Relaxed surfaces of AlGa2As3 (Cmc21)

Miller indices refer to the conventional cell with roughly a = 11.9 Å, b = 6.9 Å, c = 6.5 Å. A slab's termination, or an adsorbate's site, needn't be the most stable one. Unless it was free, the lattice is the bulk crystal's, which may come from another functional.

A (100) slab (4 Al, 12 As and 8 Ga atoms), relaxed in r2SCAN:
24
Lattice="6.5882 0 0 0 6.9255 0 0 0 23.9413" pbc="T T F"
As 5.768 2.21 6.78
As 2.474 4.716 6.78
Ga 3.512 2.667 7.453
Ga 0.218 4.259 7.453
Al 6.52 1.193 8.888
Al 3.226 5.732 8.888
As 2.407 1.132 8.978
As 5.701 5.793 8.978
As 5.709 2.309 10.943
As 2.414 4.617 10.943
Ga 3.239 2.299 11.002
Ga 6.533 4.627 11.002
Ga 6.533 1.164 12.939
Ga 3.239 5.762 12.939
As 2.414 1.154 12.999
As 5.709 5.771 12.999
As 5.701 2.331 14.964
As 2.407 4.595 14.964
Al 3.226 2.269 15.053
Al 6.52 4.656 15.053
Ga 0.218 0.796 16.489
Ga 3.512 6.129 16.489
As 2.474 1.253 17.161
As 5.768 5.672 17.161

A (110) slab (4 Al, 12 As and 8 Ga atoms), relaxed in r2SCAN with the first 8 atoms held:
24
Lattice="6.5882 0 0 0 6.9257 0 0 0 23.9392" pbc="T T F"
Ga 0.001 2.311 10.971
As 2.465 2.309 10.971
Ga 3.295 4.615 10.969
As 5.759 4.618 10.968
Ga 3.295 1.157 12.971
As 5.759 1.156 12.968
Al -0.001 5.772 12.969
As 2.462 5.773 12.968
As 2.517 2.195 6.784
As 5.806 4.732 6.787
Al 0.258 2.671 7.446
Ga 3.552 4.25 7.438
Al 3.264 1.199 8.903
Ga 6.567 5.722 8.907
As 5.746 1.13 8.964
As 2.459 5.792 8.964
As 2.46 2.339 14.974
Ga 6.571 2.266 15.026
As 5.75 4.598 14.976
Al 3.271 4.67 15.035
Ga 3.554 0.802 16.499
Ga 0.263 6.132 16.501
As 5.816 1.271 17.146
As 2.522 5.672 17.155

A (310) slab (6 Al, 18 As and 12 Ga atoms), relaxed in r2SCAN:
36
Lattice="6.5882 0 0 0 11.9954 0 0 0 22.0246" pbc="T T F"
As 2.531 1.998 6.732
As 2.523 5.998 6.728
As 2.527 9.996 6.719
Ga 0.306 1.998 7.5
Ga 0.307 5.999 7.5
Al 0.305 9.995 7.498
Ga 3.138 4.001 8.025
Al 3.143 8.003 8.02
Ga 3.134 11.988 8.026
As 5.665 -0.001 8.124
As 5.668 3.999 8.124
As 5.661 7.997 8.123
As 2.405 0.002 10.402
As 2.401 3.999 10.4
As 2.404 7.997 10.393
Ga 6.523 -0.001 10.48
Al 6.52 3.997 10.472
Ga 6.521 7.999 10.484
Ga 3.229 6 11.545
Ga 3.227 9.995 11.541
Al 3.226 2.002 11.553
As 5.695 1.999 11.625
As 5.699 5.997 11.623
As 5.698 9.997 11.631
As 2.374 2 13.901
As 2.371 6 13.9
As 2.367 9.997 13.901
Ga 6.432 1.998 14
Ga 6.429 6.006 13.999
Al 6.437 9.991 14.005
Ga 3.601 -0.001 14.524
Ga 3.6 4 14.525
Al 3.599 8 14.527
As 5.817 0.001 15.296
As 5.825 4.001 15.293
As 5.821 7.998 15.306

A (010) slab (6 Al, 18 As and 12 Ga atoms), relaxed in r2SCAN:
36
Lattice="6.5882 0 0 0 11.9959 0 0 0 22.0232" pbc="T T F"
As 5.83 0 6.721
As 5.817 3.999 6.73
As 5.817 7.996 6.73
Al 3.598 0 7.494
Ga 3.6 3.998 7.499
Ga 3.6 7.998 7.499
Ga 6.428 1.999 8.024
Al 6.441 5.998 8.028
Ga 6.428 9.997 8.024
As 2.371 2 8.124
As 2.369 5.998 8.12
As 2.371 9.995 8.124
As 5.7 1.999 10.4
As 5.694 5.998 10.395
As 5.7 9.997 10.4
Ga 3.23 1.999 10.48
Al 3.223 5.998 10.47
Ga 3.23 9.996 10.48
Ga 6.524 3.998 11.544
Ga 6.524 7.997 11.544
As 2.4 0 11.628
Al 6.517 0 11.553
As 2.406 3.999 11.623
As 2.406 7.997 11.623
As 5.663 0 13.903
As 5.665 3.997 13.899
As 5.665 7.998 13.899
Al 3.146 0 13.995
Ga 3.134 3.999 13.999
Ga 3.134 7.997 13.999
Ga 0.306 2 14.524
Al 0.304 5.998 14.529
Ga 0.306 9.996 14.524
As 2.523 1.998 15.293
As 2.535 5.998 15.302
As 2.523 9.997 15.293
